Relaxed structures: P4/mbm Ta3B2(110) on Fm-3m Au(111)

3 cells of Ta3B2(110) on 12 of Au(111), with [1-10] along [01-1]; the film is strained by +2.3% and +0.0% in the plane and −0.5% along its normal. The learned potential PET-MAD placed the film on the substrate, for up to three pairs of terminations. DFT then relaxed up to 6 Å on each side of the interface, with the rest of the substrate held and the rest of the film rigid, and the same atoms of each slab alone.

The interface (60 Au, 36 B and 54 Ta atoms), relaxed in r2SCAN+rVV10:
150
Lattice="-4.361 -7.5535 0 8.722 -5.0357 0 0 0 38.4" pbc="T T F"
Au 4.363 -10.913 7.382
Au 0.001 -8.396 7.382
Au 2.909 -8.396 7.382
Au 5.816 -8.396 7.382
Au -1.452 -5.878 7.382
Au 1.455 -5.878 7.382
Au 4.363 -5.878 7.382
Au 7.27 -5.878 7.382
Au 0.001 -3.36 7.382
Au 2.909 -3.36 7.382
Au 5.816 -3.36 7.382
Au 1.455 -0.842 7.382
Au 2.907 -10.075 9.81
Au -1.453 -7.558 9.81
Au 1.454 -7.558 9.81
Au 4.361 -7.558 9.81
Au -2.907 -5.04 9.81
Au 0 -5.04 9.81
Au 2.907 -5.04 9.81
Au 5.815 -5.04 9.81
Au -1.454 -2.522 9.81
Au 1.454 -2.522 9.81
Au 4.361 -2.522 9.81
Au 0 -0.004 9.81
Au 1.454 -9.232 12.181
Au 4.361 -9.232 12.181
Au -2.907 -6.714 12.181
Au 0 -6.714 12.181
Au 2.907 -6.714 12.181
Au 5.815 -6.714 12.181
Au -1.454 -4.196 12.181
Au 1.454 -4.196 12.181
Au 4.361 -4.196 12.181
Au 7.268 -4.196 12.181
Au 0 -1.679 12.181
Au 2.907 -1.679 12.181
Au 1.467 -10.828 14.41
Au 4.401 -10.936 14.5
Au 7.23 -5.894 14.517
Au 2.895 -3.463 14.489
Au -0.033 -3.385 14.486
Au 1.504 -0.883 14.531
Au 0.005 -8.355 14.562
Au 4.379 -5.948 14.617
Au -1.431 -5.843 14.564
Au 2.97 -8.383 14.793
Au 5.831 -8.47 14.866
Au 1.43 -5.909 14.863
Au 2.982 -2.107 16.849
Au 0.032 -0.443 16.844
Au -1.751 -6.947 17.05
Au 6.194 -6.661 17.041
Au 3.249 -4.904 17.004
Au 5.837 -3.939 16.952
Au 4.022 -10.264 17.102
Au 1.205 -8.688 17.052
Au 0.428 -3.225 17.127
Au 3.651 -7.588 17.729
Au 0.778 -5.956 17.71
Au -2.113 -4.279 17.691
Ta 7.335 -4.689 19.099
Ta 4.4 -3 19.082
Ta 1.498 -1.33 19.084
Ta 2.575 -9.531 19.407
Ta -0.329 -7.855 19.377
Ta -3.225 -6.176 19.378
Ta 4.79 -5.702 19.379
Ta 1.886 -4.042 19.392
Ta -1.035 -2.356 19.385
Ta 5.137 -8.462 20.189
Ta 2.23 -6.784 20.2
Ta -0.674 -5.106 20.194
B 5.863 -3.846 20.756
B 2.956 -2.167 20.757
B 0.055 -0.492 20.761
B 3.206 -8.455 21.612
B 0.296 -6.778 21.606
B 4.167 -6.792 21.605
B -2.611 -5.099 21.603
B 1.258 -5.114 21.61
B -1.65 -3.434 21.605
Ta 3.736 -10.892 21.665
Ta 0.828 -9.214 21.664
Ta -2.077 -7.536 21.661
Ta 6.539 -6.032 21.663
Ta 3.635 -4.356 21.663
Ta 0.728 -2.677 21.662
B 5.866 -3.847 22.612
B 2.958 -2.169 22.612
B 0.052 -0.491 22.612
Ta 5.14 -8.463 23.187
Ta 2.232 -6.785 23.19
Ta -0.676 -5.106 23.188
Ta 2.6 -9.504 23.817
Ta -0.308 -7.825 23.817
Ta -3.214 -6.147 23.816
Ta 4.771 -5.744 23.817
Ta 1.863 -4.067 23.817
Ta -1.044 -2.388 23.816
Ta 7.32 -4.687 24.449
Ta 4.412 -3.008 24.449
Ta 1.505 -1.33 24.449
B 3.686 -7.624 25.047
B 0.779 -5.945 25.047
B -2.129 -4.266 25.047
B 1.978 -10.587 25.988
Ta 4.367 -9.8 25.988
B -0.93 -8.909 25.988
Ta 1.459 -8.121 25.988
B -3.837 -7.23 25.988
Ta 5.91 -7.128 25.988
Ta -1.448 -6.443 25.988
Ta 3.003 -5.45 25.988
B 5.395 -4.66 25.987
Ta 0.095 -3.771 25.988
B 2.488 -2.982 25.987
B -0.42 -1.303 25.987
B 3.685 -7.624 26.917
B 0.778 -5.945 26.917
B -2.129 -4.267 26.917
Ta 7.32 -4.687 27.516
Ta 4.412 -3.009 27.516
Ta 1.505 -1.33 27.516
Ta 2.588 -9.526 28.169
Ta -0.319 -7.847 28.169
Ta -3.227 -6.168 28.169
Ta 4.783 -5.725 28.17
Ta 1.875 -4.047 28.17
Ta -1.032 -2.368 28.17
Ta 5.14 -8.465 28.846
Ta 2.233 -6.787 28.846
Ta -0.675 -5.108 28.846
B 5.867 -3.85 29.27
B 2.959 -2.171 29.27
B 0.052 -0.493 29.27
B 3.229 -8.417 30.162
B 4.145 -6.832 30.166
B 0.321 -6.739 30.162
B 1.237 -5.153 30.166
B -2.586 -5.06 30.162
B -1.67 -3.475 30.166
Ta 3.707 -10.944 30.357
Ta 0.799 -9.266 30.357
Ta -2.108 -7.587 30.357
Ta 6.568 -5.988 30.355
Ta 3.661 -4.31 30.355
Ta 0.753 -2.631 30.355
B 5.868 -3.85 30.991
B 2.96 -2.171 30.991
B 0.053 -0.493 30.991

The strained slab of P4/mbm Ta3B2(110) alone (36 B and 54 Ta atoms), relaxed in r2SCAN+rVV10:
90
Lattice="-4.361 -7.5535 0 8.722 -5.0357 0 0 0 25.6" pbc="T T F"
Ta 7.334 -4.702 6.848
Ta 4.426 -3.023 6.848
Ta 1.519 -1.344 6.848
Ta 2.595 -9.553 7.186
Ta -0.313 -7.874 7.186
Ta -3.22 -6.196 7.186
Ta 4.805 -5.725 7.186
Ta 1.897 -4.046 7.186
Ta -1.01 -2.368 7.186
Ta 5.153 -8.478 7.996
Ta 2.246 -6.8 7.996
Ta -0.662 -5.121 7.996
B 5.88 -3.862 8.521
B 2.973 -2.183 8.521
B 0.065 -0.505 8.521
Ta 3.749 -10.909 9.44
Ta 0.842 -9.231 9.44
B 3.217 -8.475 9.405
Ta -2.065 -7.552 9.44
B 0.309 -6.797 9.405
B 4.182 -6.803 9.405
Ta 6.557 -6.047 9.44
B -2.598 -5.118 9.405
B 1.275 -5.124 9.405
Ta 3.649 -4.369 9.44
B -1.633 -3.446 9.405
Ta 0.742 -2.69 9.44
B 5.88 -3.862 10.394
B 2.973 -2.184 10.394
B 0.065 -0.505 10.394
Ta 5.153 -8.478 10.977
Ta 2.246 -6.8 10.977
Ta -0.662 -5.121 10.977
Ta 2.613 -9.52 11.606
Ta -0.294 -7.842 11.606
Ta -3.202 -6.163 11.606
Ta 4.786 -5.757 11.606
Ta 1.879 -4.079 11.606
Ta -1.029 -2.4 11.606
Ta 7.334 -4.702 12.236
Ta 4.426 -3.023 12.236
Ta 1.519 -1.345 12.236
B 3.7 -7.638 12.834
B 0.793 -5.96 12.834
B -2.115 -4.281 12.834
B 1.991 -10.602 13.775
Ta 4.381 -9.814 13.775
B -0.916 -8.923 13.775
Ta 1.473 -8.136 13.775
B -3.823 -7.245 13.775
Ta 5.924 -7.143 13.775
Ta -1.434 -6.457 13.775
Ta 3.017 -5.465 13.775
B 5.409 -4.675 13.774
Ta 0.109 -3.786 13.775
B 2.502 -2.996 13.774
B -0.406 -1.318 13.774
B 3.699 -7.639 14.704
B 0.792 -5.96 14.704
B -2.115 -4.281 14.704
Ta 7.334 -4.702 15.303
Ta 4.426 -3.023 15.303
Ta 1.519 -1.345 15.303
Ta 2.602 -9.54 15.955
Ta -0.305 -7.862 15.955
Ta -3.213 -6.183 15.955
Ta 4.797 -5.74 15.956
Ta 1.889 -4.061 15.956
Ta -1.018 -2.383 15.956
Ta 5.154 -8.48 16.632
Ta 2.247 -6.802 16.632
Ta -0.661 -5.123 16.632
B 5.881 -3.864 17.057
B 2.973 -2.186 17.057
B 0.066 -0.507 17.057
B 3.243 -8.432 17.949
B 0.335 -6.753 17.949
B -2.572 -5.075 17.949
B 4.159 -6.847 17.952
B 1.251 -5.168 17.952
B -1.656 -3.489 17.952
Ta 3.721 -10.959 18.144
Ta 0.813 -9.28 18.144
Ta -2.094 -7.602 18.144
Ta 6.582 -6.003 18.142
Ta 3.675 -4.324 18.142
Ta 0.767 -2.646 18.142
B 5.882 -3.864 18.778
B 2.974 -2.186 18.778
B 0.067 -0.507 18.778

The interface (60 Au, 36 B and 54 Ta atoms), relaxed in r2SCAN+rVV10:
150
Lattice="-4.361 -7.5535 0 8.722 -5.0357 0 0 0 38.4" pbc="T T F"
Au 4.363 -10.913 7.105
Au 0.001 -8.396 7.105
Au 2.909 -8.396 7.105
Au 5.816 -8.396 7.105
Au -1.452 -5.878 7.105
Au 1.455 -5.878 7.105
Au 4.363 -5.878 7.105
Au 7.27 -5.878 7.105
Au 0.001 -3.36 7.105
Au 2.909 -3.36 7.105
Au 5.816 -3.36 7.105
Au 1.455 -0.842 7.105
Au 2.907 -10.075 9.533
Au -1.453 -7.558 9.533
Au 1.454 -7.558 9.533
Au 4.361 -7.558 9.533
Au -2.907 -5.04 9.533
Au 0 -5.04 9.533
Au 2.907 -5.04 9.533
Au 5.815 -5.04 9.533
Au -1.454 -2.522 9.533
Au 1.454 -2.522 9.533
Au 4.361 -2.522 9.533
Au 0 -0.004 9.533
Au 1.454 -9.232 11.904
Au 4.361 -9.232 11.904
Au -2.907 -6.714 11.904
Au 0 -6.714 11.904
Au 2.907 -6.714 11.904
Au 5.815 -6.714 11.904
Au -1.454 -4.196 11.904
Au 1.454 -4.196 11.904
Au 4.361 -4.196 11.904
Au 7.268 -4.196 11.904
Au 0 -1.679 11.904
Au 2.907 -1.679 11.904
Au -1.537 -5.998 14.147
Au 4.319 -10.913 14.242
Au 2.925 -8.411 14.186
Au 0.069 -3.247 14.18
Au 0.007 -8.42 14.284
Au 5.928 -8.363 14.267
Au 4.416 -5.92 14.311
Au 1.429 -5.804 14.281
Au 2.925 -3.295 14.307
Au 7.235 -5.788 14.387
Au 5.723 -3.351 14.427
Au 1.46 -0.859 14.75
Au -0.529 -4.814 16.339
Au 4.419 -8.774 16.504
Au 1.69 -7.543 16.481
Au 3.115 -4.957 16.568
Au 2.901 -11.317 16.712
Au -2.945 -6.219 16.665
Au -0.465 -2.079 16.662
Au -0.968 -8.156 16.962
Au 4.839 -2.962 17.605
Au 6.008 -5.914 18.009
Au 2.035 -2.676 18.016
Ta -2.114 -3.77 18.338
Ta 3.575 -7.085 18.373
Ta 0.971 -5.442 18.395
Au 0.082 -0.195 18.523
Ta 4.061 -9.898 19.078
Ta -1.663 -6.534 19.127
Ta 1.083 -8.255 19.151
B 4.723 -5.345 19.809
B -1.029 -2.001 19.788
B 1.807 -3.752 19.851
B 3.076 -8.254 20.508
B -2.729 -4.87 20.485
Ta 4.101 -3.149 20.493
B 2.157 -9.857 20.573
B -0.741 -8.156 20.613
Ta 5.454 -7.48 20.562
B 0.195 -6.551 20.574
B -3.632 -6.485 20.573
Ta 2.567 -5.828 20.615
Ta 6.956 -4.787 20.586
Ta -0.371 -4.127 20.59
Ta 1.229 -1.503 20.6
B 4.799 -5.277 21.582
B 1.897 -3.604 21.586
B -1.006 -1.899 21.562
Ta 4.069 -9.89 22.098
Ta 1.174 -8.216 22.131
Ta -1.737 -6.536 22.119
Ta 1.524 -10.935 22.719
Ta -1.361 -9.269 22.719
Ta -4.287 -7.582 22.71
Ta -2.111 -3.81 22.738
Ta 3.715 -7.178 22.752
Ta 0.799 -5.49 22.762
Ta 6.255 -6.117 23.387
Ta 3.357 -4.442 23.39
Ta 0.441 -2.759 23.39
B 2.621 -9.063 23.972
B -0.292 -7.383 23.977
B -3.2 -5.704 23.97
Ta 3.303 -11.232 24.912
Ta 0.396 -9.553 24.912
Ta 4.846 -8.56 24.912
Ta -2.512 -7.875 24.912
Ta 1.939 -6.882 24.912
B 4.331 -6.092 24.911
Ta -0.968 -5.203 24.912
B 5.275 -4.466 24.911
B 1.424 -4.414 24.911
B 2.368 -2.787 24.911
B -1.483 -2.735 24.911
B -0.54 -1.109 24.911
B 2.623 -9.056 25.854
B -0.285 -7.378 25.854
B -3.192 -5.699 25.854
Ta 6.261 -6.11 26.44
Ta 3.353 -4.431 26.44
Ta 0.446 -2.753 26.44
Ta 1.532 -10.946 27.127
Ta -1.376 -9.267 27.127
Ta -4.283 -7.589 27.127
Ta 3.709 -7.174 27.056
Ta 0.802 -5.495 27.056
Ta -2.105 -3.817 27.056
Ta 4.077 -9.893 27.706
Ta 1.17 -8.214 27.706
Ta -1.738 -6.536 27.706
B 4.813 -5.26 28.24
B 1.906 -3.581 28.24
B -1.001 -1.903 28.24
B 2.153 -9.866 29.235
B -0.754 -8.187 29.235
B 3.1 -8.229 29.24
Ta 5.467 -7.487 29.202
B 0.193 -6.55 29.24
B -3.661 -6.509 29.235
Ta 2.56 -5.809 29.202
B -2.715 -4.872 29.24
Ta -0.348 -4.13 29.202
Ta 6.983 -4.859 29.315
Ta 4.076 -3.18 29.315
Ta 1.168 -1.502 29.315
B 4.75 -5.369 29.993
B 1.842 -3.691 29.993
B -1.065 -2.012 29.993
Ta 4.117 -9.829 30.626
Ta 1.21 -8.15 30.626
Ta -1.698 -6.471 30.626
Ta 3.739 -7.128 31.298
Ta 0.832 -5.449 31.298
Ta -2.075 -3.771 31.298

The strained slab of P4/mbm Ta3B2(110) alone (36 B and 54 Ta atoms), relaxed in r2SCAN+rVV10:
90
Lattice="-4.361 -7.5535 0 8.722 -5.0357 0 0 0 25.92" pbc="T T F"
Ta 3.691 -7.195 6.522
Ta 0.784 -5.517 6.522
Ta -2.123 -3.838 6.522
Ta 4.128 -9.796 7.205
Ta 1.22 -8.118 7.205
Ta -1.687 -6.439 7.205
B 4.743 -5.373 7.902
B 1.836 -3.694 7.902
B -1.071 -2.016 7.902
B 2.156 -9.855 8.577
B -0.752 -8.176 8.577
B 3.094 -8.23 8.618
B 0.187 -6.551 8.618
B -3.659 -6.498 8.577
B -2.721 -4.873 8.618
Ta 6.972 -4.87 8.574
Ta 4.064 -3.192 8.574
Ta 1.157 -1.513 8.574
Ta 5.462 -7.485 8.655
Ta 2.555 -5.806 8.655
Ta -0.353 -4.128 8.655
B 4.791 -5.29 9.656
B 1.884 -3.612 9.656
B -1.024 -1.933 9.656
Ta 4.068 -9.9 10.17
Ta 1.16 -8.221 10.17
Ta -1.747 -6.543 10.17
Ta 1.526 -10.945 10.736
Ta -1.381 -9.267 10.736
Ta -4.289 -7.588 10.736
Ta 3.702 -7.177 10.81
Ta 0.794 -5.499 10.81
Ta -2.113 -3.82 10.81
Ta 6.255 -6.111 11.441
Ta 3.348 -4.433 11.441
Ta 0.441 -2.754 11.441
B 2.608 -9.071 12.019
B -0.299 -7.392 12.019
B -3.207 -5.713 12.019
Ta 3.297 -11.233 12.959
Ta 0.39 -9.554 12.959
Ta 4.841 -8.561 12.959
Ta -2.517 -7.876 12.959
Ta 1.933 -6.883 12.959
B 4.326 -6.093 12.958
Ta -0.974 -5.204 12.959
B 5.269 -4.467 12.958
B 1.418 -4.415 12.958
B 2.362 -2.788 12.958
B -1.489 -2.736 12.958
B -0.545 -1.11 12.958
B 2.617 -9.057 13.901
B -0.29 -7.379 13.901
B -3.198 -5.7 13.901
Ta 6.255 -6.111 14.487
Ta 3.347 -4.432 14.487
Ta 0.44 -2.754 14.487
Ta 3.704 -7.175 15.103
Ta 0.796 -5.496 15.103
Ta -2.111 -3.818 15.103
Ta 1.526 -10.947 15.175
Ta -1.382 -9.268 15.175
Ta -4.289 -7.59 15.175
Ta 4.071 -9.894 15.753
Ta 1.164 -8.215 15.753
Ta -1.744 -6.537 15.753
B 4.808 -5.261 16.287
B 1.9 -3.582 16.287
B -1.007 -1.904 16.287
Ta 5.461 -7.488 17.25
Ta 2.554 -5.81 17.25
Ta -0.354 -4.131 17.25
B 2.148 -9.867 17.282
B -0.76 -8.188 17.282
B 3.095 -8.23 17.288
B 0.187 -6.551 17.288
B -3.667 -6.51 17.282
B -2.72 -4.873 17.288
Ta 6.977 -4.86 17.363
Ta 4.07 -3.181 17.363
Ta 1.163 -1.503 17.363
B 4.744 -5.37 18.04
B 1.836 -3.692 18.04
B -1.071 -2.013 18.04
Ta 4.111 -9.83 18.673
Ta 1.204 -8.151 18.673
Ta -1.703 -6.472 18.673
Ta 3.734 -7.129 19.345
Ta 0.826 -5.45 19.345
Ta -2.081 -3.772 19.345

The interface (60 Au, 36 B and 54 Ta atoms), relaxed in r2SCAN+rVV10:
150
Lattice="-4.361 -7.5535 0 8.722 -5.0357 0 0 0 38.4" pbc="T T F"
Au 4.363 -10.913 7.597
Au 0.001 -8.396 7.597
Au 2.909 -8.396 7.597
Au 5.816 -8.396 7.597
Au -1.452 -5.878 7.597
Au 1.455 -5.878 7.597
Au 4.363 -5.878 7.597
Au 7.27 -5.878 7.597
Au 0.001 -3.36 7.597
Au 2.909 -3.36 7.597
Au 5.816 -3.36 7.597
Au 1.455 -0.842 7.597
Au 2.907 -10.075 10.025
Au -1.453 -7.558 10.025
Au 1.454 -7.558 10.025
Au 4.361 -7.558 10.025
Au -2.907 -5.04 10.025
Au 0 -5.04 10.025
Au 2.907 -5.04 10.025
Au 5.815 -5.04 10.025
Au -1.454 -2.522 10.025
Au 1.454 -2.522 10.025
Au 4.361 -2.522 10.025
Au 0 -0.004 10.025
Au 1.454 -9.232 12.396
Au 4.361 -9.232 12.396
Au -2.907 -6.714 12.396
Au 0 -6.714 12.396
Au 2.907 -6.714 12.396
Au 5.815 -6.714 12.396
Au -1.454 -4.196 12.396
Au 1.454 -4.196 12.396
Au 4.361 -4.196 12.396
Au 7.268 -4.196 12.396
Au 0 -1.679 12.396
Au 2.907 -1.679 12.396
Au 5.807 -8.389 14.588
Au -0.011 -8.426 14.711
Au 2.88 -8.408 14.736
Au -1.44 -5.913 14.728
Au 4.381 -5.828 14.738
Au 0.043 -3.325 14.73
Au 2.932 -3.328 14.714
Au 4.371 -10.949 14.842
Au 1.483 -5.883 14.829
Au 7.311 -5.855 14.846
Au 1.422 -10.878 15.184
Au -2.841 -8.417 15.163
Au 3.058 -6.766 17.043
Au -0.013 -4.992 17.027
Au 3.291 -9.681 17.162
Au 5.904 -8.404 17.17
Au -2.65 -6.264 17.177
Au 5.689 -5.501 17.173
Au -0.22 -2.079 17.186
Au 0.404 -7.834 17.293
Au 2.666 -3.92 17.315
Au 0.795 -10.479 18.161
Au -2.075 -8.824 18.163
Au 3.703 -12.175 18.29
B 4.444 -7.572 18.722
B 1.529 -5.89 18.661
B -1.382 -4.208 18.724
Ta 5.125 -9.734 19.535
Ta 2.242 -8.062 19.497
Ta 6.658 -7.079 19.537
Ta -0.704 -6.359 19.494
Ta 3.767 -5.421 19.499
Ta 0.82 -3.721 19.497
B 2.719 -10.532 19.646
B -0.182 -8.859 19.632
B -3.085 -7.182 19.642
B 6.143 -4.599 19.644
B 3.244 -2.926 19.629
B 0.341 -1.248 19.64
B 1.531 -5.891 20.44
B 4.442 -7.571 20.48
B -1.38 -4.21 20.481
Ta 3.712 -12.186 21.109
Ta 0.802 -10.507 21.062
Ta -2.101 -8.83 21.061
Ta 3.355 -9.441 21.677
Ta 0.453 -7.758 21.658
Ta -2.455 -6.087 21.676
Ta 5.518 -5.696 21.678
Ta 2.609 -4.024 21.66
Ta -0.292 -2.341 21.677
Ta 5.893 -8.409 22.296
Ta 2.985 -6.73 22.287
Ta 0.078 -5.052 22.287
B 2.257 -11.345 22.916
B -0.649 -9.668 22.906
B -3.554 -7.99 22.916
Ta 1.573 -9.171 23.847
B 3.966 -8.386 23.848
Ta -1.329 -7.495 23.846
B 4.909 -6.753 23.848
B 1.06 -6.708 23.842
B 2.003 -5.075 23.842
B -1.846 -5.03 23.847
Ta 4.393 -4.287 23.847
B -0.903 -3.397 23.847
Ta 1.49 -2.612 23.847
Ta 4.484 -10.851 23.853
Ta 7.303 -5.968 23.853
B 2.259 -11.346 24.786
B -0.648 -9.668 24.786
B -3.555 -7.989 24.786
Ta 5.892 -8.409 25.382
Ta 2.985 -6.731 25.382
Ta 0.077 -5.052 25.382
Ta 3.348 -9.461 26.015
Ta 0.441 -7.782 26.015
Ta -2.466 -6.104 26.015
Ta 5.53 -5.679 26.015
Ta 2.623 -4.001 26.015
Ta -0.284 -2.322 26.015
Ta 3.712 -12.186 26.625
Ta 0.804 -10.507 26.625
Ta -2.103 -8.829 26.625
B 4.439 -7.57 27.237
B 1.532 -5.891 27.237
B -1.375 -4.213 27.237
B 2.738 -10.516 28.198
Ta 5.119 -9.752 28.186
B -0.169 -8.838 28.198
Ta 2.212 -8.073 28.186
B -3.076 -7.159 28.198
Ta 6.668 -7.066 28.184
Ta -0.696 -6.395 28.186
Ta 3.761 -5.388 28.184
B 6.139 -4.624 28.198
Ta 0.853 -3.709 28.184
B 3.232 -2.946 28.198
B 0.324 -1.267 28.198
B 4.44 -7.569 29.116
B 1.532 -5.891 29.116
B -1.375 -4.212 29.116
Ta 3.712 -12.186 29.606
Ta 0.805 -10.507 29.606
Ta -2.103 -8.829 29.606
Ta 3.351 -9.458 30.432
Ta 0.443 -7.779 30.432
Ta -2.464 -6.1 30.432
Ta 5.53 -5.678 30.433
Ta 2.623 -4 30.433
Ta -0.284 -2.321 30.433
Ta 5.895 -8.407 30.797
Ta 2.988 -6.728 30.797
Ta 0.08 -5.05 30.797

The strained slab of P4/mbm Ta3B2(110) alone (36 B and 54 Ta atoms), relaxed in r2SCAN+rVV10:
90
Lattice="-4.361 -7.5535 0 8.722 -5.0357 0 0 0 25.6" pbc="T T F"
B 4.451 -7.574 6.801
B 1.544 -5.895 6.801
B -1.364 -4.217 6.801
Ta 5.167 -9.69 7.486
Ta 2.26 -8.012 7.486
Ta 6.642 -7.135 7.486
Ta -0.648 -6.333 7.486
Ta 3.735 -5.456 7.486
Ta 0.828 -3.778 7.486
B 2.708 -10.592 7.657
B -0.199 -8.914 7.657
B -3.107 -7.235 7.657
B 6.194 -4.555 7.657
B 3.287 -2.876 7.658
B 0.379 -1.198 7.657
B 4.451 -7.573 8.55
B 1.544 -5.895 8.55
B -1.364 -4.216 8.55
Ta 3.724 -12.19 8.966
Ta 0.817 -10.511 8.966
Ta -2.091 -8.833 8.967
Ta 3.367 -9.45 9.637
Ta 0.46 -7.772 9.637
Ta -2.447 -6.093 9.637
Ta 5.534 -5.697 9.637
Ta 2.627 -4.018 9.637
Ta -0.28 -2.34 9.637
Ta 5.904 -8.413 10.301
Ta 2.997 -6.734 10.301
Ta 0.09 -5.056 10.301
B 2.27 -11.35 10.903
B -0.637 -9.672 10.903
B -3.544 -7.993 10.903
Ta 4.494 -10.857 11.815
Ta 1.586 -9.179 11.815
B 3.974 -8.4 11.825
Ta -1.321 -7.5 11.815
B 1.067 -6.721 11.825
B 4.928 -6.748 11.825
Ta 7.316 -5.969 11.815
B 2.02 -5.069 11.825
B -1.841 -5.042 11.825
Ta 4.408 -4.29 11.815
B -0.887 -3.391 11.825
Ta 1.501 -2.612 11.815
B 2.271 -11.35 12.764
B -0.636 -9.671 12.764
B -3.544 -7.993 12.764
Ta 5.904 -8.413 13.36
Ta 2.996 -6.734 13.36
Ta 0.089 -5.056 13.36
Ta 3.36 -9.464 13.993
Ta 0.453 -7.786 13.993
Ta -2.455 -6.107 13.993
Ta 5.542 -5.683 13.993
Ta 2.635 -4.005 13.993
Ta -0.273 -2.326 13.993
Ta 3.723 -12.189 14.603
Ta 0.816 -10.511 14.603
Ta -2.091 -8.832 14.603
B 4.451 -7.573 15.215
B 1.544 -5.895 15.215
B -1.364 -4.216 15.215
B 2.75 -10.52 16.176
Ta 5.131 -9.756 16.164
B -0.157 -8.841 16.176
Ta 2.223 -8.077 16.164
B -3.064 -7.163 16.176
Ta 6.68 -7.07 16.162
Ta -0.684 -6.399 16.164
Ta 3.772 -5.391 16.162
B 6.151 -4.628 16.176
Ta 0.865 -3.713 16.162
B 3.244 -2.949 16.176
B 0.336 -1.271 16.176
B 4.451 -7.573 17.094
B 1.544 -5.894 17.094
B -1.363 -4.216 17.094
Ta 3.724 -12.19 17.584
Ta 0.817 -10.511 17.584
Ta -2.091 -8.832 17.584
Ta 3.362 -9.461 18.41
Ta 0.455 -7.783 18.41
Ta -2.452 -6.104 18.41
Ta 5.542 -5.682 18.411
Ta 2.635 -4.003 18.411
Ta -0.273 -2.325 18.411
Ta 5.907 -8.411 18.775
Ta 2.999 -6.732 18.775
Ta 0.092 -5.054 18.775
